Relaxed structures from a DFT study of Ru(Me-amd)2(CO) adsorbed on Ru(10-11)

They can include metastable forms and reference structures, such as a clean host or a free molecule. Learned potentials proposed many of the starting structures, and made any amorphous part.

A slab (C9H18N4ORu97), relaxed in rev-vdW-DF2 with the first 48 atoms held:
129
Lattice="12.7002 0 0 -2.2867 12.4927 0 0 0 25" pbc="T T F"
Ru -0.196 1.928 6
Ru 6.154 1.928 6
Ru 1.54 4.01 6
Ru 7.89 4.01 6
Ru 3.275 6.092 6
Ru 9.625 6.092 6
Ru -1.339 8.174 6
Ru 5.011 8.174 6
Ru 0.396 10.256 6
Ru 6.746 10.256 6
Ru 2.132 12.338 6
Ru 8.482 12.338 6
Ru 2.401 1.528 6.343
Ru 8.751 1.528 6.343
Ru 4.136 3.61 6.343
Ru 10.486 3.61 6.343
Ru -0.478 5.692 6.343
Ru 5.872 5.692 6.343
Ru 1.257 7.774 6.343
Ru 7.607 7.774 6.343
Ru 2.993 9.856 6.343
Ru 9.343 9.856 6.343
Ru -1.622 11.938 6.343
Ru 4.728 11.938 6.343
Ru 4.419 1.61 8.058
Ru 10.769 1.61 8.058
Ru -0.196 3.692 8.058
Ru 6.154 3.692 8.058
Ru 1.54 5.774 8.058
Ru 7.89 5.774 8.058
Ru 3.275 7.856 8.058
Ru 9.625 7.856 8.058
Ru -1.339 9.939 8.058
Ru 5.011 9.939 8.058
Ru 0.396 12.021 8.058
Ru 6.746 12.021 8.058
Ru 0.665 1.21 8.401
Ru 7.015 1.21 8.401
Ru 2.401 3.292 8.401
Ru 8.751 3.292 8.401
Ru 4.136 5.374 8.401
Ru 10.486 5.374 8.401
Ru -0.478 7.456 8.401
Ru 5.872 7.456 8.401
Ru 1.257 9.539 8.401
Ru 7.607 9.539 8.401
Ru 2.993 11.621 8.401
Ru 9.343 11.621 8.401
Ru 2.674 1.292 10.148
Ru 4.405 3.381 10.137
Ru 1.529 7.556 10.143
Ru 3.27 9.625 10.147
Ru 9.616 9.633 10.137
Ru -1.341 11.712 10.148
Ru 4.992 11.71 10.143
Ru 9.025 1.304 10.159
Ru 10.764 3.379 10.177
Ru -0.208 5.462 10.159
Ru 6.141 5.46 10.154
Ru 7.884 7.551 10.154
Ru 5.27 0.898 10.483
Ru 11.611 0.901 10.467
Ru 0.653 2.992 10.467
Ru 7.026 2.982 10.488
Ru 8.767 5.043 10.519
Ru 2.378 5.062 10.473
Ru 4.151 7.142 10.486
Ru 10.481 7.127 10.488
Ru -0.486 9.229 10.483
Ru 5.872 9.206 10.486
Ru 1.25 11.309 10.474
Ru 7.598 11.324 10.473
Ru 7.288 0.949 12.136
Ru 0.964 0.961 12.134
Ru 2.688 3.029 12.136
Ru 4.374 5.109 12.13
Ru -0.172 7.235 12.136
Ru 1.552 9.297 12.144
Ru 7.911 9.353 12.13
Ru 3.283 11.374 12.144
Ru 9.654 11.385 12.136
Ru 9.039 3.009 12.233
Ru 10.817 5.142 12.233
Ru 6.178 7.201 12.217
Ru 9.873 0.5 12.422
Ru 3.531 0.582 12.429
Ru 5.234 2.645 12.404
Ru 0.735 4.773 12.422
Ru 2.396 6.848 12.412
Ru 4.114 8.921 12.416
Ru 10.49 8.95 12.403
Ru -0.487 10.996 12.429
Ru 5.845 10.985 12.412
Ru 11.662 2.63 12.491
Ru 6.949 4.688 12.473
Ru 8.789 6.895 12.472
N 9.442 3.001 14.287
N 10.897 4.746 14.287
C 6.717 6.751 14.32
C 10.888 3.274 14.371
N 6.713 5.28 14.402
N 8.164 7.021 14.401
Ru 8.82 4.998 14.473
H 9.368 0.945 14.869
H 7.829 1.843 14.948
H 0.206 5.187 14.87
H -0.953 6.54 14.948
H 4.71 4.873 14.988
H 8.203 9.065 14.988
C 8.91 1.927 15.123
C -0.842 5.462 15.124
H 4.778 7.216 15.145
H 5.91 8.575 15.143
H 5.876 3.543 15.21
H 9.722 8.157 15.209
C 5.746 4.632 15.287
C 5.83 7.491 15.3
C 8.628 8.088 15.286
H 11.579 1.548 15.469
C 11.646 2.642 15.521
H 0.01 2.904 15.469
H 9.097 2.13 16.192
H 11.69 5.243 16.192
H 5.904 4.938 16.335
C 8.825 4.996 16.349
H 6.103 7.265 16.349
H 8.356 7.877 16.335
H 11.248 2.974 16.5
O 8.772 5.04 17.511

A slab (C9H18N4ORu97), relaxed in rev-vdW-DF2 with the first 48 atoms held:
129
Lattice="12.7002 0 0 -2.2867 12.4927 0 0 0 25" pbc="T T F"
Ru -0.196 1.928 6
Ru 6.154 1.928 6
Ru 1.54 4.01 6
Ru 7.89 4.01 6
Ru 3.275 6.092 6
Ru 9.625 6.092 6
Ru -1.339 8.174 6
Ru 5.011 8.174 6
Ru 0.396 10.256 6
Ru 6.746 10.256 6
Ru 2.132 12.338 6
Ru 8.482 12.338 6
Ru 2.401 1.528 6.343
Ru 8.751 1.528 6.343
Ru 4.136 3.61 6.343
Ru 10.486 3.61 6.343
Ru -0.478 5.692 6.343
Ru 5.872 5.692 6.343
Ru 1.257 7.774 6.343
Ru 7.607 7.774 6.343
Ru 2.993 9.856 6.343
Ru 9.343 9.856 6.343
Ru -1.622 11.938 6.343
Ru 4.728 11.938 6.343
Ru 4.419 1.61 8.058
Ru 10.769 1.61 8.058
Ru -0.196 3.692 8.058
Ru 6.154 3.692 8.058
Ru 1.54 5.774 8.058
Ru 7.89 5.774 8.058
Ru 3.275 7.856 8.058
Ru 9.625 7.856 8.058
Ru -1.339 9.939 8.058
Ru 5.011 9.939 8.058
Ru 0.396 12.021 8.058
Ru 6.746 12.021 8.058
Ru 0.665 1.21 8.401
Ru 7.015 1.21 8.401
Ru 2.401 3.292 8.401
Ru 8.751 3.292 8.401
Ru 4.136 5.374 8.401
Ru 10.486 5.374 8.401
Ru -0.478 7.456 8.401
Ru 5.872 7.456 8.401
Ru 1.257 9.539 8.401
Ru 7.607 9.539 8.401
Ru 2.993 11.621 8.401
Ru 9.343 11.621 8.401
Ru 2.685 1.292 10.139
Ru 9.033 1.297 10.133
Ru 4.407 3.389 10.145
Ru 10.762 3.383 10.149
Ru 6.143 5.46 10.142
Ru 1.537 7.543 10.129
Ru 9.624 9.625 10.148
Ru -1.345 11.705 10.146
Ru -0.201 5.465 10.152
Ru 7.887 7.536 10.151
Ru 3.265 9.616 10.158
Ru 5.002 11.719 10.154
Ru 5.267 0.894 10.516
Ru 11.615 0.893 10.464
Ru 0.66 2.984 10.467
Ru 6.992 2.973 10.508
Ru 2.399 5.064 10.477
Ru 8.731 5.055 10.494
Ru 10.484 7.143 10.477
Ru 4.136 7.152 10.473
Ru -0.462 9.234 10.494
Ru 5.863 9.234 10.47
Ru 1.266 11.306 10.501
Ru 7.589 11.307 10.469
Ru 0.925 0.988 12.11
Ru 2.699 3.018 12.119
Ru 9.065 3.026 12.133
Ru 4.425 5.148 12.134
Ru 10.8 5.121 12.141
Ru -0.181 7.199 12.148
Ru 6.199 7.181 12.135
Ru 7.919 9.28 12.138
Ru 9.644 11.362 12.135
Ru 7.335 0.972 12.2
Ru 3.322 11.344 12.205
Ru 1.562 9.343 12.258
Ru 9.905 0.58 12.415
Ru 11.624 2.671 12.425
Ru 0.67 4.745 12.427
Ru 2.391 6.832 12.405
Ru 8.762 6.842 12.424
Ru 4.182 8.828 12.427
Ru 10.475 8.898 12.423
Ru 5.941 10.977 12.419
Ru 3.514 0.549 12.509
Ru 5.292 2.685 12.51
Ru 7.032 4.713 12.52
Ru -0.548 10.951 12.488
N 0.708 11.63 13.982
Ru 5.691 0.719 14.229
C 1.688 10.564 14.165
N 3.045 11.135 14.267
N 5.32 2.783 14.611
N 7.137 4.287 14.581
H 3.936 9.208 14.624
H 3.229 2.503 14.724
H 8.694 5.699 14.665
H 5.024 10.632 14.824
H 1.748 0.519 14.965
C 3.997 10.273 14.978
H 1.906 8.668 15.235
H 0.261 9.299 15.17
C 0.109 12.164 15.223
C 7.175 0.619 15.341
C 4.021 2.994 15.307
C 6.351 3.502 15.262
C 8.205 4.972 15.329
C 1.313 9.589 15.284
H 3.797 4.074 15.352
H 8.973 4.252 15.654
H -0.5 11.405 15.738
H 3.196 0.017 15.907
O 8.144 0.587 15.995
H 3.789 10.258 16.063
H 7.803 5.51 16.202
H 4.024 2.577 16.328
H 1.456 10.046 16.282
C 6.491 3.343 16.753
H 7.543 3.178 17.021
H 5.917 2.483 17.113
H 6.148 4.247 17.283

A slab (C9H18N4ORu97), relaxed in rev-vdW-DF2 with the first 48 atoms held:
129
Lattice="12.7002 0 0 -2.2867 12.4927 0 0 0 25" pbc="T T F"
Ru -0.196 1.928 6
Ru 6.154 1.928 6
Ru 1.54 4.01 6
Ru 7.89 4.01 6
Ru 3.275 6.092 6
Ru 9.625 6.092 6
Ru -1.339 8.174 6
Ru 5.011 8.174 6
Ru 0.396 10.256 6
Ru 6.746 10.256 6
Ru 2.132 12.338 6
Ru 8.482 12.338 6
Ru 2.401 1.528 6.343
Ru 8.751 1.528 6.343
Ru 4.136 3.61 6.343
Ru 10.486 3.61 6.343
Ru -0.478 5.692 6.343
Ru 5.872 5.692 6.343
Ru 1.257 7.774 6.343
Ru 7.607 7.774 6.343
Ru 2.993 9.856 6.343
Ru 9.343 9.856 6.343
Ru -1.622 11.938 6.343
Ru 4.728 11.938 6.343
Ru 4.419 1.61 8.058
Ru 10.769 1.61 8.058
Ru -0.196 3.692 8.058
Ru 6.154 3.692 8.058
Ru 1.54 5.774 8.058
Ru 7.89 5.774 8.058
Ru 3.275 7.856 8.058
Ru 9.625 7.856 8.058
Ru -1.339 9.939 8.058
Ru 5.011 9.939 8.058
Ru 0.396 12.021 8.058
Ru 6.746 12.021 8.058
Ru 0.665 1.21 8.401
Ru 7.015 1.21 8.401
Ru 2.401 3.292 8.401
Ru 8.751 3.292 8.401
Ru 4.136 5.374 8.401
Ru 10.486 5.374 8.401
Ru -0.478 7.456 8.401
Ru 5.872 7.456 8.401
Ru 1.257 9.539 8.401
Ru 7.607 9.539 8.401
Ru 2.993 11.621 8.401
Ru 9.343 11.621 8.401
Ru 2.68 1.294 10.149
Ru 9.023 1.302 10.132
Ru 4.4 3.383 10.149
Ru 10.767 3.382 10.148
Ru -0.201 5.454 10.147
Ru 1.529 7.545 10.134
Ru 3.264 9.628 10.145
Ru -1.35 11.72 10.145
Ru 6.149 5.467 10.162
Ru 7.881 7.553 10.176
Ru 9.608 9.62 10.154
Ru 5.001 11.713 10.152
Ru 5.284 0.874 10.491
Ru 11.626 0.895 10.482
Ru 0.661 2.978 10.474
Ru 7.006 2.999 10.472
Ru 2.398 5.059 10.483
Ru 8.73 5.084 10.476
Ru 4.137 7.143 10.479
Ru 10.464 7.15 10.476
Ru -0.504 9.224 10.468
Ru 5.898 9.22 10.523
Ru 1.277 11.303 10.487
Ru 7.603 11.289 10.498
Ru 0.964 0.968 12.143
Ru 7.324 1.031 12.126
Ru 2.69 3.038 12.144
Ru 9.058 3.055 12.128
Ru 4.416 5.107 12.143
Ru 10.8 5.116 12.129
Ru -0.185 7.195 12.129
Ru 1.492 9.267 12.126
Ru 9.657 11.387 12.133
Ru 3.306 11.357 12.232
Ru 6.142 7.159 12.275
Ru 7.944 9.296 12.293
Ru 3.527 0.588 12.419
Ru 9.896 0.631 12.394
Ru 5.255 2.655 12.418
Ru 11.62 2.669 12.427
Ru 0.653 4.74 12.428
Ru 6.995 4.668 12.43
Ru 2.349 6.806 12.4
Ru 10.555 8.928 12.411
Ru -0.48 11.006 12.414
Ru 8.806 6.781 12.497
Ru 4.05 8.828 12.453
Ru 5.923 11.088 12.488
C 5.885 7.079 14.231
Ru 5.94 9.156 14.217
C 3.854 10.894 14.329
N 3.901 9.419 14.383
N 5.296 11.206 14.448
H 8.347 11.34 14.434
N 8.045 9.257 14.465
N 8.819 7.035 14.552
H 9.676 5.127 14.702
H 7.406 0.744 15.046
C 8.544 10.496 15.113
H 1.884 11.224 15.131
H 9.017 0.033 15.24
H 5.203 0.165 15.153
C 8.433 8.111 15.185
H 2.017 8.899 15.203
C 9.166 5.849 15.35
O 5.731 6.475 15.255
H 3.272 7.627 15.266
H 9.633 10.432 15.271
C 2.912 11.571 15.305
C 5.659 12.315 15.33
C 3.091 8.705 15.37
H 8.249 5.375 15.742
H 8.046 10.7 16.075
H 9.835 6.107 16.185
H 3.362 9.013 16.396
H 3.183 11.361 16.358
H 5.425 12.073 16.382
C 8.367 8.145 16.69
H 7.755 8.98 17.045
H 7.916 7.215 17.061
H 9.37 8.238 17.138

A slab (C9H18N4ORu97), relaxed in rev-vdW-DF2 with the first 48 atoms held:
129
Lattice="12.7002 0 0 -2.2867 12.4927 0 0 0 25" pbc="T T F"
Ru -0.196 1.928 6
Ru 6.154 1.928 6
Ru 1.54 4.01 6
Ru 7.89 4.01 6
Ru 3.275 6.092 6
Ru 9.625 6.092 6
Ru -1.339 8.174 6
Ru 5.011 8.174 6
Ru 0.396 10.256 6
Ru 6.746 10.256 6
Ru 2.132 12.338 6
Ru 8.482 12.338 6
Ru 2.401 1.528 6.343
Ru 8.751 1.528 6.343
Ru 4.136 3.61 6.343
Ru 10.486 3.61 6.343
Ru -0.478 5.692 6.343
Ru 5.872 5.692 6.343
Ru 1.257 7.774 6.343
Ru 7.607 7.774 6.343
Ru 2.993 9.856 6.343
Ru 9.343 9.856 6.343
Ru -1.622 11.938 6.343
Ru 4.728 11.938 6.343
Ru 4.419 1.61 8.058
Ru 10.769 1.61 8.058
Ru -0.196 3.692 8.058
Ru 6.154 3.692 8.058
Ru 1.54 5.774 8.058
Ru 7.89 5.774 8.058
Ru 3.275 7.856 8.058
Ru 9.625 7.856 8.058
Ru -1.339 9.939 8.058
Ru 5.011 9.939 8.058
Ru 0.396 12.021 8.058
Ru 6.746 12.021 8.058
Ru 0.665 1.21 8.401
Ru 7.015 1.21 8.401
Ru 2.401 3.292 8.401
Ru 8.751 3.292 8.401
Ru 4.136 5.374 8.401
Ru 10.486 5.374 8.401
Ru -0.478 7.456 8.401
Ru 5.872 7.456 8.401
Ru 1.257 9.539 8.401
Ru 7.607 9.539 8.401
Ru 2.993 11.621 8.401
Ru 9.343 11.621 8.401
Ru 2.667 1.299 10.145
Ru 9.025 1.298 10.14
Ru 4.418 3.383 10.148
Ru 10.749 3.381 10.134
Ru 6.147 5.456 10.147
Ru 7.878 7.552 10.142
Ru 3.266 9.628 10.148
Ru 5 11.72 10.142
Ru -0.206 5.466 10.15
Ru 1.541 7.539 10.174
Ru 9.616 9.643 10.159
Ru -1.364 11.714 10.15
Ru 5.263 0.899 10.481
Ru 11.634 0.87 10.493
Ru 0.658 2.991 10.47
Ru 7.009 2.981 10.475
Ru 2.382 5.061 10.463
Ru 8.742 5.067 10.479
Ru 4.127 7.156 10.464
Ru 10.499 7.159 10.505
Ru -0.456 9.186 10.525
Ru 5.853 9.225 10.472
Ru 1.243 11.284 10.49
Ru 7.623 11.306 10.485
Ru 0.966 1.02 12.145
Ru 7.304 0.97 12.14
Ru 9.041 3.049 12.141
Ru 2.714 3.051 12.136
Ru 4.436 5.125 12.136
Ru 10.762 5.107 12.128
Ru 6.162 7.195 12.136
Ru 7.858 9.268 12.129
Ru 3.305 11.398 12.131
Ru 1.596 9.299 12.24
Ru 9.617 11.376 12.247
Ru -0.176 7.145 12.261
Ru 3.551 0.618 12.414
Ru 9.857 0.602 12.404
Ru 5.276 2.673 12.431
Ru 11.604 2.672 12.401
Ru 0.649 4.657 12.411
Ru 6.998 4.743 12.43
Ru 8.716 6.809 12.405
Ru 4.207 8.935 12.41
Ru 5.857 11.005 12.41
Ru 2.45 6.784 12.489
Ru 10.431 8.86 12.487
Ru -0.414 11.083 12.5
Ru -0.346 9.121 14.233
N 0.282 7.096 14.332
N 1.689 8.882 14.28
H 10.973 0.735 14.359
C 1.721 7.414 14.39
N 9.485 11.268 14.375
C -0.286 11.138 14.507
H 9.865 6.981 14.625
N 10.251 9.048 14.569
H 0.419 5.052 14.912
H 11.491 5.755 14.971
H 2.399 10.732 14.967
C 11.389 0.005 15.079
H 3.599 9.415 15.051
C 9.813 10.258 15.136
C -0.154 5.974 15.159
C 2.529 9.666 15.189
C 9.712 7.86 15.271
H 3.579 7.145 15.445
H 8.63 7.977 15.45
H 12.277 0.486 15.526
H 2.531 5.728 15.471
C 2.532 6.824 15.526
O -0.164 11.824 15.479
H 8.344 12.308 15.855
H -0.001 6.188 16.233
H 10.224 7.666 16.229
H 2.25 9.476 16.24
H 2.145 7.129 16.517
C 9.773 10.355 16.637
H 8.736 10.376 17.012
H 10.27 11.28 16.962
H 10.293 9.514 17.103
